Relaxed surfaces of AsP3Be6 (P-3m1)

Miller indices refer to the conventional cell with roughly a = 3.6 Å, c = 12.2 Å. A slab's termination, or an adsorbate's site, needn't be the most stable one. Unless it was free, the lattice is the bulk crystal's, which may come from another functional.

A (0001) slab (2 As, 12 Be and 6 P atoms), relaxed in r2SCAN with the first 8 atoms held:
20
Lattice="3.6155 0 0 0 6.2622 0 0 0 26.1224" pbc="T T F"
P 0 2.087 11.006
P 1.808 5.219 11.006
Be 0 2.087 13.187
Be 1.808 5.219 13.187
P 0 0 14.056
P 1.808 3.131 14.056
Be 1.808 1.044 14.924
Be 0 4.175 14.924
Be 1.808 1.149 7.746
As 1.808 3.235 7.919
As 0 6.226 7.902
Be 0 2.165 8.852
Be 1.808 5.185 8.912
Be 0 0.015 10.407
Be 1.808 3.122 10.356
Be 1.808 3.225 16.264
Be 0 6.211 16.322
P 1.808 1.078 17.095
P 0 4.204 17.072
Be 0 2.17 17.344

A (10-10) slab (4 As, 24 Be and 12 P atoms), relaxed in r2SCAN with the first 14 atoms held:
40
Lattice="3.6155 0 0 0 12.2424 0 0 0 25.3607" pbc="T T F"
As 0 0 11.115
Be 0 2.635 11.115
P 0 6.121 11.115
Be 0 9.607 11.115
Be 1.808 0.994 12.159
P 1.808 3.072 12.159
Be 1.808 5.253 12.159
Be 0 6.989 13.202
P 0 9.171 13.202
Be 0 11.248 13.202
As 1.808 0 14.246
Be 1.808 2.635 14.246
P 1.808 6.121 14.246
Be 1.808 9.607 14.246
P 0 9.033 6.755
Be 0 7.136 7.428
Be 0 10.917 7.472
As 1.808 0.011 7.75
Be 1.808 8.629 7.954
P 1.808 6.17 8.098
Be 1.808 2.191 8.276
P 0 3.013 8.921
Be 0 0.834 9.004
Be 0 5.259 9.096
Be 1.808 11.318 9.932
Be 1.808 7.056 10.138
P 1.808 9.237 10.07
Be 0 5.187 15.223
P 0 3.005 15.291
Be 0 0.924 15.428
Be 1.808 6.984 16.265
P 1.808 9.229 16.439
Be 1.808 11.408 16.356
Be 0 10.051 17.084
P 0 6.072 17.263
Be 0 3.613 17.406
As 0 12.231 17.611
Be 1.808 1.325 17.889
Be 1.808 5.106 17.933
P 1.808 3.209 18.606

A (0001) slab (1 As, 6 Be and 3 P atoms), relaxed in r2SCAN with the first 4 atoms held:
10
Lattice="3.6155 0 0 -1.8077 3.1311 0 0 0 23.9413" pbc="T T F"
P 1.808 1.044 10.858
Be 0 0 11.294
Be 1.808 1.044 12.935
As 0 0 13.929
P 0 0 7.517
Be 0 2.087 7.52
Be 1.808 1.044 8.808
Be 0 2.087 14.988
P 0 2.087 17.074
Be 0 0 17.196

A (11-21) slab (12 As, 72 Be and 36 P atoms), relaxed in r2SCAN with the first 46 atoms held:
120
Lattice="6.2622 0 0 0 24.7503 0 0 0 24.6101" pbc="T T F"
Be 2.087 4.668 10.39
Be 5.219 17.044 10.39
P 0 5.527 10.517
P 3.131 17.903 10.517
Be 4.175 6.386 10.644
Be 1.044 18.761 10.644
P 4.175 8.544 10.962
Be 0 8.976 11.026
P 1.044 20.919 10.962
Be 3.131 21.351 11.026
Be 4.175 10.599 11.266
Be 1.044 22.974 11.266
As 0 11.583 11.411
As 3.131 23.958 11.411
Be 5.219 0.191 11.556
Be 2.087 12.567 11.556
Be 3.131 1.815 11.796
Be 0 14.19 11.796
P 5.219 2.247 11.86
P 2.087 14.622 11.86
Be 5.219 4.404 12.178
Be 2.087 16.78 12.178
P 3.131 5.263 12.305
P 0 17.638 12.305
Be 1.044 6.122 12.432
Be 4.175 18.497 12.432
P 1.044 8.28 12.751
Be 3.131 8.712 12.814
P 4.175 20.655 12.751
Be 0 21.087 12.814
Be 1.044 10.335 13.054
Be 4.175 22.71 13.054
As 3.131 11.319 13.199
As 0 23.694 13.199
Be 5.219 12.302 13.344
Be 2.087 24.678 13.344
Be 0 1.551 13.584
P 2.087 1.983 13.648
Be 3.131 13.926 13.584
P 5.219 14.358 13.648
Be 2.087 4.14 13.967
Be 5.219 16.515 13.967
P 0 4.999 14.093
P 3.131 17.374 14.093
Be 4.175 5.858 14.22
Be 1.044 18.233 14.22
P 6.243 6.18 6.837
P 4.21 9.061 7.258
Be 4.347 6.99 7.419
P 0.965 21.559 7.383
Be 6.091 8.106 7.576
As 0.014 12.284 7.62
As 3.128 24.38 7.596
Be 5.04 4.868 7.851
Be 2.907 22.054 7.869
Be 1.128 23.529 7.901
Be 5.828 10.147 7.983
P 5.2 2.815 8.113
P 2.154 15.083 8.087
Be 2 13.037 8.156
Be 3.547 1.63 8.446
Be 0.214 14.401 8.507
Be 0.978 6.395 8.71
P 3.119 5.81 8.794
P 0.034 18.107 8.769
Be 0.301 20.176 8.843
Be 3.5 3.71 8.921
P 1.064 8.95 9.107
Be 1.799 16.828 9.105
Be 3.23 9.354 9.162
P 4.285 21.18 9.185
Be 4.465 19.032 9.332
Be 0.035 22.129 9.337
Be 1.051 11.159 9.356
Be 4.21 23.4 9.351
Be 2.078 0.263 9.55
As 3.184 11.867 9.612
Be 5.234 12.794 9.612
As 6.231 24.324 9.653
P 2.082 2.456 9.961
Be 3.099 14.357 9.962
Be 6.161 3.178 10.075
P 5.184 14.904 10.065
P 4.209 7.998 14.545
Be 3.232 19.724 14.535
Be 0.032 8.545 14.648
P 1.05 20.446 14.65
Be 4.159 10.108 14.998
As 6.209 11.035 14.998
As 3.162 23.328 14.957
Be 1.053 22.639 15.06
Be 3.096 0.773 15.273
Be 4.929 3.87 15.278
Be 2.08 11.743 15.254
Be 5.184 24.252 15.259
P 5.109 1.722 15.425
Be 6.163 13.548 15.448
Be 1.332 6.074 15.505
P 2.067 13.952 15.503
Be 5.894 19.192 15.689
Be 2.83 2.725 15.767
P 3.097 4.794 15.841
P 0.012 17.092 15.816
Be 2.153 16.506 15.9
Be 2.917 8.5 16.103
Be 5.846 21.272 16.164
P 0.977 7.819 16.523
Be 1.131 9.865 16.454
P 4.194 20.087 16.497
Be 3.566 12.754 16.627
Be 0.224 0.848 16.741
Be 2.003 24.123 16.709
Be 4.353 18.034 16.759
As 3.117 10.618 16.99
Be 3.303 14.795 17.034
As 0.003 23.272 17.014
P 2.166 1.343 17.227
Be 5.046 15.912 17.192
P 5.183 13.841 17.353
P 3.15 16.722 17.773

A (11-22) slab (6 As, 36 Be and 18 P atoms), relaxed in r2SCAN with the first 24 atoms held:
60
Lattice="6.2622 0 0 0 12.7651 0 0 0 25.5242" pbc="T T F"
Be 0 0.479 10.908
P 2.087 0.898 11.032
P 1.044 7.259 11.025
Be 3.131 7.678 11.149
Be 2.087 2.99 11.649
Be 1.044 9.251 11.614
P 0 3.822 11.895
As 3.131 10.205 11.895
Be 4.175 4.655 12.141
Be 5.219 11.159 12.177
Be 3.131 12.732 12.642
P 5.219 0.386 12.765
P 4.175 6.747 12.759
Be 0 7.166 12.883
Be 4.175 8.739 13.347
Be 5.219 2.478 13.383
P 3.131 3.31 13.629
As 0 9.693 13.629
Be 1.044 4.143 13.875
Be 2.087 10.647 13.911
Be 0 12.22 14.375
P 1.044 6.235 14.493
P 2.087 12.639 14.499
Be 3.131 6.654 14.616
P 0.947 8.395 7.577
Be 2.884 8.809 8.149
As 3.124 11.18 8.205
Be 1.13 10.273 8.348
P 6.261 4.778 8.396
Be 0.306 6.759 8.804
Be 4.495 5.59 9.136
P 5.219 1.419 9.198
P 4.264 7.773 9.318
Be 3.549 0.243 9.399
Be 0.033 8.644 9.575
Be 5.451 3.457 9.841
Be 4.177 9.91 9.784
Be 3.5 2.274 9.999
P 3.127 4.343 10.227
As 6.224 10.816 10.183
Be 2.106 11.492 10.238
Be 0.994 5.015 10.313
Be 2.138 2.118 15.212
P 0.004 2.79 15.297
Be 1.025 8.406 15.286
As 3.17 9.083 15.341
Be 5.893 4.859 15.525
Be 3.942 3.676 15.683
Be 5.217 9.988 15.741
Be 3.098 11.254 15.95
Be 5.844 6.89 16.125
P 5.129 12.125 16.206
P 4.174 5.714 16.326
Be 4.898 1.543 16.388
Be 2.825 0.374 16.721
P 3.133 2.355 17.128
Be 2.002 9.625 17.176
As 0.007 8.718 17.319
Be 0.247 11.089 17.375
P 2.184 11.503 17.948
